Relaxed surfaces of Ru3Os3MgAl2Si7 (P-1)

Miller indices refer to the conventional cell with roughly a = 9.4 Å, b = 6.7 Å, c = 8.0 Å, alpha = 103.2°, beta = 106.4°, gamma = 100.2°. A slab's termination, or an adsorbate's site, needn't be the most stable one. Unless it was free, the lattice is the bulk crystal's, which may come from another functional.

A (010) slab (8 Al, 4 Mg, 12 Os, 12 Ru and 28 Si atoms), relaxed in r2SCAN+rVV10:
64
Lattice="7.9819 0 0 -2.6399 8.9769 0 0 0 25.8462" pbc="T T F"
Si 5.769 0.452 7.262
Si 3.29 1.194 7.385
Al 4.98 5.11 7.425
Si 2.075 5.645 7.391
Mg -1.672 8.219 7.446
Al -0.336 3.385 7.713
Os 5.247 2.664 7.805
Os 3.823 7.273 7.773
Ru 2.222 3.263 8.099
Ru 1.045 7.805 8.103
Si -0.042 6.17 9.378
Si 1.286 1.675 9.522
Si 4.034 3.759 9.668
Si 2.728 8.227 9.736
Ru 3.733 1.255 9.777
Si 6.246 1.906 9.831
Os 2.488 5.697 9.786
Si 4.968 6.456 9.751
Ru 6.455 4.457 9.904
Si 0.891 4.014 10.042
Si -0.418 8.46 10.006
Os 5.127 8.95 10.001
Ru -0.015 2.543 11.626
Ru -1.418 7.01 11.591
Os 4.907 2.992 11.797
Os 3.625 7.374 11.818
Al 4.804 0.431 11.856
Si 3.39 4.909 11.906
Al 2.483 1.919 11.993
Mg 1.072 6.473 11.953
Si -1.348 4.616 12.341
Si 7.947 0.047 12.392
Si 0.797 3.902 13.454
Si -0.53 8.31 13.506
Al 6.261 2.031 13.853
Mg 5.032 6.454 13.893
Si 2.714 8.017 13.94
Os 3.837 0.958 14.049
Al 3.94 3.519 13.99
Os 2.479 5.553 14.028
Ru 0.778 1.407 14.22
Ru -0.46 5.917 14.255
Os 0.977 3.977 15.845
Si 6.522 4.467 15.84
Si 5.213 8.913 15.804
Ru -0.351 8.469 15.942
Si 2.498 2.044 16.015
Ru 5.011 2.695 16.069
Si 3.376 4.7 16.111
Si 1.136 6.471 16.095
Os 3.616 7.23 16.06
Si 4.71 0.19 16.178
Si -0.524 2.274 16.324
Si -1.835 6.757 16.468
Ru 6.522 0.687 17.747
Ru 5.059 5.122 17.743
Os 3.497 1.285 18.041
Al 1.098 0.565 18.133
Os 2.281 5.654 18.073
Mg -0.206 4.707 18.4
Al 1.124 7.817 18.421
Si 5.454 2.756 18.461
Si 4.029 7.281 18.456
Si 2.975 3.497 18.584

A (20-1) slab (12 Al, 6 Mg, 18 Os, 18 Ru and 42 Si atoms), relaxed in r2SCAN+rVV10:
96
Lattice="6.6562 0 0 -1.3403 15.1609 0 0 0 26.686" pbc="T T F"
Al 0.093 6.932 7.302
Ru 5.542 2.754 7.441
Si 0.562 4.183 7.359
Si 2.622 14.289 7.419
Ru 1.293 10.163 7.5
Si 6.589 0.556 7.588
Si 2.56 8.046 7.636
Si 3.352 11.311 7.64
Mg 2.746 2.162 7.854
Si 4.349 4.727 8.007
Al 5.509 9.367 7.974
Si 0.191 12.258 8.029
Os 4.607 13.262 8.237
Ru 2.039 5.611 8.319
Os 4.587 7.055 8.532
Os 0.567 14.672 8.467
Os 4.67 0.605 9.255
Os 0.795 8.105 9.463
Ru 3.267 9.535 9.498
Os 0.59 1.866 9.622
Si 4.995 2.958 9.737
Si 0.979 10.536 9.793
Si 1.644 3.923 9.927
Al -0.249 5.783 9.878
Si 4.334 11.538 9.928
Mg 2.352 13.34 9.92
Si 5.321 14.68 10.195
Si 2.815 7.131 10.283
Si 2.628 0.884 10.436
Al 5.27 8.433 10.537
Ru -0.268 12.541 10.516
Ru 3.767 4.857 10.602
Al 4.863 0.372 11.72
Ru -0.296 3.95 11.671
Ru 2.349 11.475 11.691
Si 0.835 7.868 11.837
Si 0.697 1.661 12.01
Si 3.418 9.277 11.982
Si 1.837 4.828 12.186
Si 4.432 12.465 12.161
Mg -0.293 10.632 12.288
Al 3.737 3.003 12.386
Si 5.147 5.866 12.542
Si 1.101 13.425 12.491
Os 2.895 6.865 12.746
Ru -1.117 14.438 12.76
Os 2.726 0.649 12.906
Os 5.399 8.224 13.004
Os 1.571 9.352 13.682
Os 5.585 1.767 13.78
Ru 1.432 3.138 13.926
Os 4.075 10.711 13.94
Si 1.823 11.71 14.144
Si 5.869 4.151 14.195
Al 3.234 14.573 14.3
Mg 0.607 6.944 14.398
Si 2.539 5.111 14.525
Si 5.134 12.748 14.5
Si 0.957 0.754 14.676
Si 3.553 8.299 14.704
Si -0.52 9.708 14.849
Al 3.447 2.044 14.966
Ru 4.621 6.101 14.995
Ru 0.611 13.626 15.015
Al 1.701 9.143 16.149
Ru 3.203 12.719 16.084
Si 5.682 1.532 16.25
Ru 0.582 5.035 16.17
Si 4.156 10.445 16.403
Si 1.65 2.896 16.491
Mg 4.619 4.236 16.766
Si 2.636 6.038 16.758
Al 0.563 11.793 16.808
Si 5.326 13.653 16.759
Si 5.991 7.04 16.893
Si 1.975 14.618 16.949
Os 1.065 0.55 17.064
Ru 3.704 8.041 17.188
Os -0.481 9.471 17.223
Os 3.641 1.81 17.431
Os -0.253 2.904 18.219
Os 2.383 10.521 18.154
Os 2.363 4.314 18.449
Ru 4.931 11.965 18.367
Si 0.123 5.318 18.657
Al 1.461 8.21 18.712
Si 2.622 12.849 18.679
Mg 5.565 0.254 18.832
Si 3.618 6.265 19.046
Si 1.722 1.859 19.098
Si 4.411 9.53 19.05
Ru 5.677 7.413 19.186
Ru 1.428 14.822 19.244
Si 4.348 3.287 19.267
Si -0.248 13.393 19.327
Al 0.222 10.644 19.384

A (10-1) slab (8 Al, 4 Mg, 12 Os, 12 Ru and 28 Si atoms), relaxed in r2SCAN+rVV10 with the first 26 atoms held:
64
Lattice="6.6562 0 0 -3.171 9.8476 0 0 0 28.0884" pbc="T T F"
Si 6.497 0.336 11.548
Ru 1.948 1.396 11.638
Si 0.001 9.133 11.734
Os 2.25 8.165 12.023
Os 3.571 5.507 12.238
Os -0.262 6.824 12.388
Os 1.059 4.166 12.603
Si 3.308 3.199 12.892
Ru 4.532 1.087 12.988
Si -0.017 2.147 13.078
Si -2.35 7.612 13.338
Si 1.723 6.346 13.73
Mg -1.235 4.946 14.037
Al 1.903 0.539 14.051
Si 2.344 9.034 14.322
Al -0.14 7.723 14.712
Si 0.717 3.386 15.009
Ru 2.756 4.533 14.982
Si 4.022 2.417 15.172
Ru -0.418 1.379 15.363
Os -2.277 8.555 15.604
Os 3.756 0.094 15.863
Ru 1.897 7.27 16.104
Si 4.113 6.232 16.296
Ru -1.277 4.117 16.486
Si 0.762 5.264 16.458
Al 3.605 4.392 7.482
Si 0.739 2.902 7.701
Al 4.864 1.426 7.952
Si 2.666 6.939 8.05
Ru -2.083 8.161 8.278
Si -0.871 6.168 8.443
Ru 1.42 5.086 8.577
Os 2.785 2.398 8.845
Os -1.101 3.804 9.033
Ru 0.231 1.117 9.284
Si 2.508 0.052 9.362
Si 2.567 8.932 9.404
Ru 0.524 7.819 9.639
Al 3.394 4.498 10.051
Si 0.936 3.275 10.315
Al 4.606 1.925 10.596
Mg -2.163 7.454 10.641
Si 1.606 6.047 10.867
Si -0.983 4.757 11.263
Al 1.583 0.829 16.819
Si 2.595 9.414 17.129
Mg 2.695 3.641 17.384
Al -0.343 8.052 17.356
Si -0.246 2.331 17.747
Si 3.851 1.034 18.108
Ru 3.679 7.573 18.362
Si 1.605 6.454 18.503
Si 4.83 5.469 18.649
Os 0.437 4.433 18.861
Os 1.774 1.759 19.108
Os 4.486 3.101 19.232
Os 5.914 0.47 19.36
Ru -0.37 7.301 19.622
Si -1.643 9.253 19.574
Si 1.677 8.333 19.91
Si 2.449 3.968 20.026
Si -0.174 2.611 20.443
Mg 3.669 0.826 20.786

A (1-10) slab (8 Al, 4 Mg, 12 Os, 12 Ru and 28 Si atoms), relaxed in r2SCAN+rVV10:
64
Lattice="7.9819 0 0 3.8153 9.6163 0 0 0 25.6815" pbc="T T F"
Si 5.048 6.429 7.392
Mg 6.41 8.994 7.381
Si 2.829 2.671 7.656
Si 7.657 2.808 7.91
Ru 5.24 2.277 8.013
Si 8.111 6.498 8.024
Ru 8.955 8.651 8.438
Os 6.466 4.852 8.468
Os 4.033 8.183 8.482
Ru 9.431 4.386 8.693
Os 1.298 1.343 8.942
Si 6.877 0.635 9.095
Al 4.014 4.347 9.139
Si 10.338 6.609 9.056
Si 3.743 0.982 9.18
Al 5.565 6.753 9.777
Al 6.05 2.804 10.199
Si 7.987 8.627 10.484
Si 4.935 9.049 10.539
Al 7.766 5.316 10.633
Si 1.469 2.994 10.728
Os 10.488 8.302 10.913
Ru 2.288 5.254 11.303
Ru 2.795 0.935 11.44
Os 7.747 1.381 11.365
Os 5.364 4.787 11.435
Ru 6.49 7.519 11.907
Si 3.632 3.165 12.031
Si 4.035 6.817 12.13
Mg 5.266 0.746 12.188
Si 8.893 7.183 12.198
Si 6.888 3.253 12.631
Si 11.364 9.164 13.05
Mg 1.189 2.054 13.494
Si 9.36 5.233 13.483
Si 6.236 5.6 13.552
Si 6.638 9.252 13.651
Ru 3.781 4.898 13.775
Ru 3.66 1.865 14.241
Os 4.907 7.63 14.247
Os 6.69 1.419 14.317
Ru 7.983 7.163 14.379
Os 7.764 4.115 14.768
Al 10.486 7.101 15.049
Si 8.801 9.422 14.954
Si 5.335 3.368 15.143
Si 2.283 3.79 15.198
Al 4.221 9.613 15.483
Al 4.705 5.664 15.904
Si 2.713 1.819 16.501
Al 6.256 8.069 16.542
Si 7.56 2.166 16.586
Si 7.915 5.808 16.625
Os 5.158 1.457 16.74
Ru 8.822 8.031 16.989
Ru 9.298 3.766 17.244
Os 6.238 4.234 17.199
Os 3.805 7.565 17.214
Ru 1.215 0.524 17.668
Si 10.142 5.918 17.657
Si 10.595 9.609 17.772
Si 3.626 0.129 18.026
Mg 3.861 3.423 18.3
Si 5.223 5.988 18.289

A (10-1) slab (8 Al, 4 Mg, 12 Os, 12 Ru and 28 Si atoms), relaxed in r2SCAN+rVV10 with the first 24 atoms held:
64
Lattice="6.6562 0 0 -3.171 9.8476 0 0 0 27.7957" pbc="T T F"
Si 6.497 0.336 11.562
Ru 1.948 1.396 11.653
Si 0.001 9.133 11.748
Os 2.25 8.165 12.037
Os 3.571 5.507 12.252
Os -0.262 6.824 12.402
Os 1.059 4.166 12.617
Si 3.308 3.199 12.907
Ru 4.532 1.087 13.002
Si -0.017 2.147 13.092
Si -2.35 7.612 13.352
Si 1.723 6.346 13.744
Al 1.903 0.539 14.065
Mg -1.235 4.946 14.051
Si 2.344 9.034 14.336
Al -0.14 7.723 14.726
Si 0.717 3.386 15.024
Ru 2.756 4.533 14.996
Si 4.022 2.417 15.186
Ru -0.418 1.379 15.377
Os -2.277 8.555 15.619
Os 3.756 0.094 15.877
Ru 1.897 7.27 16.118
Si 4.113 6.232 16.31
Mg 0.8 7.875 7.18
Al 3.698 4.152 7.314
Si 3.116 6.606 7.647
Si 0.778 2.944 7.737
Al 4.866 1.389 7.963
Ru -2 8.162 8.273
Ru 1.467 5.151 8.524
Si -0.851 6.132 8.551
Os 2.808 2.421 8.887
Os -1.065 3.784 9.073
Ru 0.249 1.103 9.286
Si 2.581 8.84 9.345
Si 2.492 0.094 9.437
Ru 0.459 7.873 9.731
Al 3.437 4.599 9.97
Si 0.979 3.31 10.323
Al 4.62 1.93 10.62
Mg -2.174 7.474 10.67
Si 1.61 6.044 10.862
Si -0.987 4.726 11.311
Ru -1.291 4.099 16.528
Si 0.77 5.275 16.571
Al 1.589 0.834 16.832
Si 2.598 9.414 17.143
Al -0.333 8.026 17.341
Mg 2.7 3.635 17.386
Si -0.243 2.323 17.765
Si 3.828 0.962 18.241
Ru 3.715 7.559 18.343
Si 1.629 6.528 18.612
Si 4.799 5.447 18.656
Os 0.434 4.475 18.88
Os 1.775 1.792 19.106
Os 4.469 3.093 19.233
Os 5.937 0.448 19.35
Ru -0.409 7.291 19.614
Si -1.636 9.268 19.573
Si 2.436 3.972 20.047
Si 1.39 8.589 19.99
Si -0.201 2.595 20.401

A (100) slab (8 Al, 4 Mg, 12 Os, 12 Ru and 28 Si atoms), relaxed in r2SCAN+rVV10 with the first 35 atoms held:
64
Lattice="6.6562 0 0 -1.8307 7.7691 0 0 0 32.155" pbc="T T F"
Si 0.713 1.191 11.494
Si 4.825 6.583 11.886
Al 4.966 3.293 12.056
Ru 2.929 1.852 12.318
Si 1.5 7.245 12.724
Si 2.482 4.258 13.026
Os 0.447 2.901 13.212
Al 5.25 1.095 13.679
Ru -0.608 7.668 13.7
Al -0.563 5.137 14.089
Ru 3.465 6.333 14.068
Os 4.241 3.331 14.556
Si 2.206 1.974 14.742
Si 1.357 6.756 15.044
Ru 1.759 4.38 15.45
Al -0.278 2.939 15.712
Si 4.688 7.418 15.881
Si 3.974 5.041 16.273
Si 4.168 1.782 16.46
Os 2.112 0.362 16.596
Si 0.624 5.642 17.049
Si 1.585 2.727 17.389
Os 6.256 1.319 17.604
Ru -1.415 6.21 18.046
Mg 2.575 7.238 17.963
Ru 2.618 4.688 18.393
Mg 5.283 3.661 18.477
Os 3.433 1.811 18.835
Si 1.448 0.402 19.05
Si 0.578 5.257 19.39
Os 0.921 2.768 19.843
Si 5.521 1.348 19.979
Si 3.884 5.858 20.166
Si 3.17 3.481 20.558
Al 3.311 0.191 20.727
Si 1.712 2.599 7.411
Si -0.778 4.474 7.714
Os 3.805 3.431 8.059
Si 4.237 1.095 8.306
Si 3.154 5.824 8.742
Os 1.212 4.428 8.912
Mg 0.124 6.859 8.955
Mg -0.512 2.471 9.36
Ru 2.081 1.581 9.48
Ru 4.184 7.727 9.787
Os 5.101 4.918 10.157
Si 3.119 3.515 10.396
Si 3.889 0.465 10.626
Os 2.558 5.83 11.174
Si 0.5 4.56 11.283
Ru -0.57 6.552 20.93
Si -0.065 4.212 21.46
Si 0.807 1.151 21.685
Os 3.616 7.575 21.849
Ru 4.453 4.632 22.344
Al 4.378 2.079 22.736
Ru 1.826 3.224 22.653
Al 1.871 5.721 22.702
Os 2.64 0.192 23.178
Si -1.215 6.652 23.336
Si -0.499 3.538 23.753
Ru 0.112 1.293 24.001
Al 4.723 0.062 24.463
Si 2.248 2.025 24.628

A (010) slab (12 Al, 6 Mg, 18 Os, 18 Ru and 42 Si atoms), relaxed in r2SCAN+rVV10 with the first 40 atoms held:
96
Lattice="7.9819 0 0 -2.6399 8.9769 0 0 0 32.1045" pbc="T T F"
Al 2.501 2.003 12.026
Mg 1.112 6.45 11.98
Si 7.941 0.053 12.378
Si -1.347 4.596 12.372
Si 0.803 3.897 13.468
Si -0.53 8.33 13.474
Al 6.243 1.947 13.82
Mg 4.992 6.477 13.866
Os 3.835 0.978 14.047
Al 4.038 3.573 14.021
Os 2.489 5.528 14.036
Si 2.686 8.005 13.966
Ru 0.734 1.432 14.238
Ru -0.499 5.921 14.28
Si 6.462 4.478 15.814
Si 2.529 2.068 15.891
Os 0.981 3.979 15.925
Si 1.173 6.514 15.945
Ru -0.395 8.529 15.917
Si 5.181 8.961 15.874
Si 4.688 0.206 16.213
Si -0.604 2.29 16.231
Ru 4.973 2.722 16.187
Si 3.405 4.737 16.16
Os 3.596 7.272 16.179
Si -1.885 6.773 16.291
Ru 5.076 5.33 17.825
Ru 6.483 0.842 17.867
Os 3.383 1.296 18.057
Si 1.892 3.246 18.138
Os 2.088 5.723 18.068
Al 0.539 7.678 18.084
Mg -0.414 4.774 18.238
Al 0.975 0.327 18.284
Si 5.108 2.921 18.63
Si 3.775 7.354 18.636
Si 7.258 2.221 19.727
Si 5.925 6.655 19.733
Al 4.716 0.271 20.078
Mg 3.465 4.801 20.125
Si 5.786 0.452 7.265
Si 3.302 1.193 7.39
Al 5.003 5.112 7.43
Si 2.08 5.644 7.397
Mg -1.656 8.212 7.454
Al -0.321 3.378 7.717
Os 5.265 2.664 7.809
Os 3.835 7.269 7.775
Ru 2.232 3.264 8.105
Ru 1.058 7.802 8.112
Si -0.026 6.175 9.403
Si 1.303 1.675 9.532
Si 4.053 3.76 9.666
Si 2.746 8.231 9.733
Ru 3.742 1.266 9.778
Si 6.252 1.904 9.841
Os 2.504 5.696 9.791
Si 4.981 6.458 9.761
Ru 6.468 4.459 9.923
Si 0.903 4.016 10.041
Si -0.4 8.466 10.016
Os 5.141 8.95 10.005
Ru -0.003 2.548 11.634
Ru -1.396 7.013 11.604
Al 4.75 0.403 11.846
Os 4.919 2.984 11.814
Os 3.619 7.386 11.831
Si 3.421 4.913 11.898
Si 1.156 6.338 20.207
Al 2.467 1.871 20.258
Os 0.958 3.865 20.273
Os -0.341 8.267 20.291
Ru 5.973 4.238 20.5
Ru 4.58 8.703 20.47
Os -0.563 2.301 22.1
Si 4.978 2.785 22.089
Si 3.674 7.235 22.064
Ru -1.89 6.792 22.182
Si 0.965 0.37 22.264
Ru 3.475 1.008 22.326
Si -0.403 4.793 22.343
Os 2.074 5.555 22.314
Si 1.832 3.02 22.371
Si 0.525 7.491 22.439
Si 5.915 0.599 22.573
Si 4.604 5.076 22.701
Ru 3.519 3.449 23.993
Ru 2.345 7.987 24
Os 0.743 3.982 24.33
Os -0.687 8.587 24.295
Al 4.899 7.873 24.387
Si 3.916 1.081 24.714
Mg 6.234 3.039 24.65
Si 2.497 5.607 24.708
Al -0.425 6.139 24.675
Si 1.431 1.822 24.84

A (20-1) slab (20 Al, 10 Mg, 30 Os, 30 Ru and 70 Si atoms), relaxed in r2SCAN+rVV10 with the first 64 atoms held:
160
Lattice="6.6562 0 0 -1.3403 15.1609 0 0 0 35.5733" pbc="T T F"
Os 1.568 9.342 13.707
Os 5.586 1.768 13.771
Ru 1.412 3.14 13.905
Os 4.08 10.704 13.987
Si 5.853 4.153 14.202
Si 1.832 11.697 14.165
Mg 0.596 6.922 14.331
Al 3.236 14.593 14.331
Si 2.547 5.09 14.495
Si 5.156 12.719 14.473
Si 0.965 0.762 14.7
Si 3.554 8.309 14.689
Al 3.449 2.108 14.943
Si -0.52 9.616 14.91
Ru 4.586 6.127 14.987
Ru 0.608 13.624 15.032
Ru 0.553 5.076 16.142
Ru 3.192 12.74 16.097
Si 5.659 1.587 16.219
Al 1.69 9.095 16.186
Si 1.586 2.894 16.441
Si 4.174 10.442 16.43
Si 2.592 6.113 16.635
Si 5.299 13.645 16.656
Mg 4.544 4.282 16.799
Al 0.563 11.771 16.799
Si 5.943 7.05 16.927
Si 1.968 14.667 16.965
Os 1.059 0.5 17.143
Ru 3.727 8.063 17.225
Os 3.571 1.862 17.423
Os -0.447 9.435 17.358
Os -0.262 2.969 18.151
Os 2.415 10.556 18.215
Ru 4.898 11.928 18.349
Os 2.25 4.331 18.43
Si 0.001 5.324 18.609
Si 2.682 12.941 18.646
Mg 5.421 0.549 18.775
Al 1.406 8.221 18.775
Si 3.326 6.346 18.917
Si -0.624 13.878 18.938
Si 1.723 1.936 19.133
Si 4.45 9.55 19.143
Si 4.306 3.243 19.354
Al 0.278 10.896 19.387
Ru 1.415 14.915 19.431
Ru 5.433 7.251 19.476
Ru 1.361 6.367 20.541
Al -0.14 2.722 20.63
Ru 4.038 13.865 20.586
Si 2.488 10.375 20.663
Si 2.344 4.069 20.874
Si 5.071 11.682 20.884
Si 3.468 7.272 21.1
Si -0.578 14.901 21.079
Al 5.388 5.398 21.242
Mg 1.373 13.07 21.242
Si 4.113 0.677 21.371
Si 0.137 8.294 21.408
Os 4.544 9.288 21.587
Ru 1.897 1.69 21.668
Os 4.379 3.062 21.802
Os 0.4 10.65 21.866
Al 0.091 6.929 7.295
Ru 5.545 2.749 7.436
Si 0.57 4.178 7.352
Si 2.627 14.295 7.427
Ru 1.294 10.169 7.502
Si 6.592 0.553 7.591
Si 2.561 8.054 7.631
Si 3.35 11.316 7.642
Mg 2.753 2.136 7.847
Si 4.348 4.725 8.002
Al 5.51 9.368 7.969
Si 0.196 12.258 8.035
Os 4.612 13.259 8.243
Ru 2.039 5.618 8.31
Os 4.586 7.059 8.528
Os 0.57 14.665 8.474
Os 4.678 0.598 9.268
Os 0.792 8.11 9.456
Ru 3.264 9.54 9.502
Os 0.596 1.865 9.62
Si 4.999 2.955 9.73
Si 0.976 10.534 9.803
Si 1.647 3.921 9.906
Al -0.247 5.788 9.873
Si 4.35 11.529 9.926
Mg 2.356 13.326 9.921
Si 5.328 14.677 10.202
Si 2.813 7.135 10.273
Si 2.63 0.872 10.441
Al 5.27 8.444 10.536
Ru -0.265 12.536 10.533
Ru 3.766 4.855 10.587
Al 4.86 0.347 11.731
Ru -0.304 3.954 11.668
Ru 2.354 11.469 11.715
Si 0.839 7.893 11.823
Si 0.694 1.657 12.003
Si 3.417 9.279 11.99
Si 1.831 4.834 12.161
Si 4.425 12.471 12.156
Al 3.736 2.987 12.345
Mg -0.291 10.643 12.331
Si 5.138 5.869 12.526
Si 1.108 13.425 12.502
Os 2.895 6.867 12.726
Ru -1.112 14.433 12.775
Os 2.724 0.647 12.919
Os 5.399 8.228 13.009
Os 3.226 11.764 22.565
Os 0.585 4.184 22.655
Ru 3.081 5.558 22.798
Os -0.927 13.125 22.847
Si 3.487 14.122 23.047
Si 0.861 6.566 23.072
Al 6.229 1.843 23.228
Mg 2.26 9.348 23.242
Si 4.2 7.52 23.418
Si 0.137 15.157 23.413
Si 2.615 3.174 23.571
Si 5.208 10.712 23.583
Si 1.129 12.098 23.75
Al 5.106 4.483 23.842
Ru 3.613 0.876 23.906
Ru -0.385 8.522 23.858
Ru 2.234 7.456 25.04
Al 3.355 11.547 25.038
Ru 4.859 15.136 24.986
Si 0.679 3.959 25.132
Si -0.844 12.856 25.3
Si 3.297 5.315 25.371
Si 4.275 8.463 25.647
Si 1.662 0.909 25.667
Mg -0.387 6.665 25.652
Al 2.216 14.204 25.7
Si 4.966 1.876 25.844
Si 0.993 9.457 25.771
Os 2.713 2.965 25.953
Ru 5.361 10.452 26.071
Os 1.176 11.881 26.118
Os 5.287 4.233 26.305
Os 4.039 12.932 27.045
Os 1.398 5.326 27.099
Os 4.013 6.732 27.331
Ru -0.07 14.373 27.263
Si 1.773 7.733 27.538
Si 5.617 0.105 27.571
Al 3.115 10.624 27.604
Mg 0.557 2.695 27.726
Si 5.275 8.675 27.931
Si -0.592 11.938 27.942
Si 3.373 4.277 27.982
Ru 4.42 2.081 28.137
Si 5.997 5.696 28.146
Ru 0.675 9.822 28.071
Si 2.739 0.653 28.221
Al 1.878 13.062 28.278
